Relaxed surfaces of BeOCu13 (P-3m1)

Miller indices refer to the conventional cell with roughly a = 2.6 Å, c = 60.0 Å. A slab's termination, or an adsorbate's site, needn't be the most stable one. Unless it was free, the lattice is the bulk crystal's, which may come from another functional.

A (0001) slab (2 Be, 26 Cu and 2 O atoms), relaxed in RPBE:
30
Lattice="2.5562 0 0 -1.2781 2.2137 0 0 0 71.7106" pbc="T T F"
O 1.278 0.738 3.204
Be 0 1.476 3.204
Cu 1.278 0.738 9.023
Cu 0 1.476 11.157
Cu 1.278 0.738 13.302
Cu 0 1.476 15.458
Cu 1.278 0.738 17.606
Cu 0 0 19.754
Cu 0 1.476 21.899
Cu 1.278 0.738 24.048
Cu 0 0 26.194
Cu 0 1.476 28.342
Cu 1.278 0.738 30.489
Cu 0 0 32.635
Cu 0 1.476 34.781
Cu 1.278 0.738 36.929
Cu 0 0 39.075
Cu 0 1.476 41.221
Cu 1.278 0.738 43.369
Cu 0 0 45.517
Cu 0 1.476 47.663
Cu 1.278 0.738 49.811
Cu 0 0 51.956
Cu 0 1.476 54.105
Cu 1.278 0.738 56.253
Cu 0 1.476 58.409
Cu 1.278 0.738 60.554
Cu 0 1.476 62.687
Be 1.278 0.738 68.507
O 0 1.476 68.507

A (0001) slab with H added as an adsorbate (8 Be, 104 Cu, 1 H and 8 O atoms), relaxed in RPBE with the first 108 atoms held:
121
Lattice="5.1124 0 0 -2.5562 4.4275 0 0 0 71.7106" pbc="T T F"
O 1.278 0.738 1.954
O 3.834 0.738 1.954
Be 0 1.476 1.954
Be 2.556 1.476 1.954
O 0 2.952 1.954
O 2.556 2.952 1.954
Be -1.278 3.69 1.954
Be 1.278 3.69 1.954
Cu 1.278 0.738 7.773
Cu 3.834 0.738 7.773
Cu 0 2.952 7.773
Cu 2.556 2.952 7.773
Cu 0 1.476 9.907
Cu 2.556 1.476 9.907
Cu -1.278 3.69 9.907
Cu 1.278 3.69 9.907
Cu 1.278 0.738 12.052
Cu 3.834 0.738 12.052
Cu 0 2.952 12.052
Cu 2.556 2.952 12.052
Cu 0 1.476 14.208
Cu 2.556 1.476 14.208
Cu -1.278 3.69 14.208
Cu 1.278 3.69 14.208
Cu 1.278 0.738 16.356
Cu 3.834 0.738 16.356
Cu 0 2.952 16.356
Cu 2.556 2.952 16.356
Cu 0 0 18.504
Cu 2.556 0 18.504
Cu -1.278 2.214 18.504
Cu 1.278 2.214 18.504
Cu 0 1.476 20.649
Cu 2.556 1.476 20.649
Cu -1.278 3.69 20.649
Cu 1.278 3.69 20.649
Cu 1.278 0.738 22.798
Cu 3.834 0.738 22.798
Cu 0 2.952 22.798
Cu 2.556 2.952 22.798
Cu 0 0 24.944
Cu 2.556 0 24.944
Cu -1.278 2.214 24.944
Cu 1.278 2.214 24.944
Cu 0 1.476 27.092
Cu 2.556 1.476 27.092
Cu -1.278 3.69 27.092
Cu 1.278 3.69 27.092
Cu 1.278 0.738 29.239
Cu 3.834 0.738 29.239
Cu 0 2.952 29.239
Cu 2.556 2.952 29.239
Cu 0 0 31.385
Cu 2.556 0 31.385
Cu -1.278 2.214 31.385
Cu 1.278 2.214 31.385
Cu 0 1.476 33.531
Cu 2.556 1.476 33.531
Cu -1.278 3.69 33.531
Cu 1.278 3.69 33.531
Cu 1.278 0.738 35.679
Cu 3.834 0.738 35.679
Cu 0 2.952 35.679
Cu 2.556 2.952 35.679
Cu 0 0 37.825
Cu 2.556 0 37.825
Cu -1.278 2.214 37.825
Cu 1.278 2.214 37.825
Cu 0 1.476 39.971
Cu 2.556 1.476 39.971
Cu -1.278 3.69 39.971
Cu 1.278 3.69 39.971
Cu 1.278 0.738 42.119
Cu 3.834 0.738 42.119
Cu 0 2.952 42.119
Cu 2.556 2.952 42.119
Cu 0 0 44.267
Cu 2.556 0 44.267
Cu -1.278 2.214 44.267
Cu 1.278 2.214 44.267
Cu 0 1.476 46.413
Cu 2.556 1.476 46.413
Cu -1.278 3.69 46.413
Cu 1.278 3.69 46.413
Cu 1.278 0.738 48.561
Cu 3.834 0.738 48.561
Cu 0 2.952 48.561
Cu 2.556 2.952 48.561
Cu 0 0 50.706
Cu 2.556 0 50.706
Cu -1.278 2.214 50.706
Cu 1.278 2.214 50.706
Cu 0 1.476 52.855
Cu 2.556 1.476 52.855
Cu -1.278 3.69 52.855
Cu 1.278 3.69 52.855
Cu 1.278 0.738 55.003
Cu 3.834 0.738 55.003
Cu 0 2.952 55.003
Cu 2.556 2.952 55.003
Cu 0 1.476 57.159
Cu 2.556 1.476 57.159
Cu -1.278 3.69 57.159
Cu 1.278 3.69 57.159
Cu 1.278 0.738 59.304
Cu 3.834 0.738 59.304
Cu 0 2.952 59.304
Cu 2.556 2.952 59.304
Cu 2.556 1.476 61.403
Cu 0 1.48 61.474
Cu -1.274 3.687 61.473
Cu 1.274 3.687 61.473
H -2.556 4.427 62.394
O 0 1.485 66.939
O 2.556 1.484 66.949
Be 1.278 0.725 67.164
Be 3.835 0.725 67.164
Be 0 2.935 67.371
Be 2.556 2.935 67.375
O -1.278 3.698 67.564
O 1.278 3.698 67.564

A (0001) slab (8 Be, 104 Cu and 8 O atoms), relaxed in RPBE with the first 108 atoms held:
120
Lattice="5.1124 0 0 -2.5562 4.4275 0 0 0 71.7106" pbc="T T F"
O 1.278 0.738 1.954
O 3.834 0.738 1.954
Be 0 1.476 1.954
Be 2.556 1.476 1.954
O 0 2.952 1.954
O 2.556 2.952 1.954
Be -1.278 3.69 1.954
Be 1.278 3.69 1.954
Cu 1.278 0.738 7.773
Cu 3.834 0.738 7.773
Cu 0 2.952 7.773
Cu 2.556 2.952 7.773
Cu 0 1.476 9.907
Cu 2.556 1.476 9.907
Cu -1.278 3.69 9.907
Cu 1.278 3.69 9.907
Cu 1.278 0.738 12.052
Cu 3.834 0.738 12.052
Cu 0 2.952 12.052
Cu 2.556 2.952 12.052
Cu 0 1.476 14.208
Cu 2.556 1.476 14.208
Cu -1.278 3.69 14.208
Cu 1.278 3.69 14.208
Cu 1.278 0.738 16.356
Cu 3.834 0.738 16.356
Cu 0 2.952 16.356
Cu 2.556 2.952 16.356
Cu 0 0 18.504
Cu 2.556 0 18.504
Cu -1.278 2.214 18.504
Cu 1.278 2.214 18.504
Cu 0 1.476 20.649
Cu 2.556 1.476 20.649
Cu -1.278 3.69 20.649
Cu 1.278 3.69 20.649
Cu 1.278 0.738 22.798
Cu 3.834 0.738 22.798
Cu 0 2.952 22.798
Cu 2.556 2.952 22.798
Cu 0 0 24.944
Cu 2.556 0 24.944
Cu -1.278 2.214 24.944
Cu 1.278 2.214 24.944
Cu 0 1.476 27.092
Cu 2.556 1.476 27.092
Cu -1.278 3.69 27.092
Cu 1.278 3.69 27.092
Cu 1.278 0.738 29.239
Cu 3.834 0.738 29.239
Cu 0 2.952 29.239
Cu 2.556 2.952 29.239
Cu 0 0 31.385
Cu 2.556 0 31.385
Cu -1.278 2.214 31.385
Cu 1.278 2.214 31.385
Cu 0 1.476 33.531
Cu 2.556 1.476 33.531
Cu -1.278 3.69 33.531
Cu 1.278 3.69 33.531
Cu 1.278 0.738 35.679
Cu 3.834 0.738 35.679
Cu 0 2.952 35.679
Cu 2.556 2.952 35.679
Cu 0 0 37.825
Cu 2.556 0 37.825
Cu -1.278 2.214 37.825
Cu 1.278 2.214 37.825
Cu 0 1.476 39.971
Cu 2.556 1.476 39.971
Cu -1.278 3.69 39.971
Cu 1.278 3.69 39.971
Cu 1.278 0.738 42.119
Cu 3.834 0.738 42.119
Cu 0 2.952 42.119
Cu 2.556 2.952 42.119
Cu 0 0 44.267
Cu 2.556 0 44.267
Cu -1.278 2.214 44.267
Cu 1.278 2.214 44.267
Cu 0 1.476 46.413
Cu 2.556 1.476 46.413
Cu -1.278 3.69 46.413
Cu 1.278 3.69 46.413
Cu 1.278 0.738 48.561
Cu 3.834 0.738 48.561
Cu 0 2.952 48.561
Cu 2.556 2.952 48.561
Cu 0 0 50.706
Cu 2.556 0 50.706
Cu -1.278 2.214 50.706
Cu 1.278 2.214 50.706
Cu 0 1.476 52.855
Cu 2.556 1.476 52.855
Cu -1.278 3.69 52.855
Cu 1.278 3.69 52.855
Cu 1.278 0.738 55.003
Cu 3.834 0.738 55.003
Cu 0 2.952 55.003
Cu 2.556 2.952 55.003
Cu 0 1.476 57.159
Cu 2.556 1.476 57.159
Cu -1.278 3.69 57.159
Cu 1.278 3.69 57.159
Cu 1.278 0.738 59.304
Cu 3.834 0.738 59.304
Cu 0 2.952 59.304
Cu 2.556 2.952 59.304
Cu 0 1.476 61.442
Cu 2.556 1.476 61.442
Cu -1.278 3.69 61.441
Cu 1.278 3.69 61.441
O 0 1.485 66.933
O 2.556 1.485 66.933
Be 1.278 0.724 67.154
Be 3.834 0.724 67.154
Be 0 2.935 67.362
Be 2.556 2.935 67.362
O -1.278 3.698 67.554
O 1.278 3.698 67.554
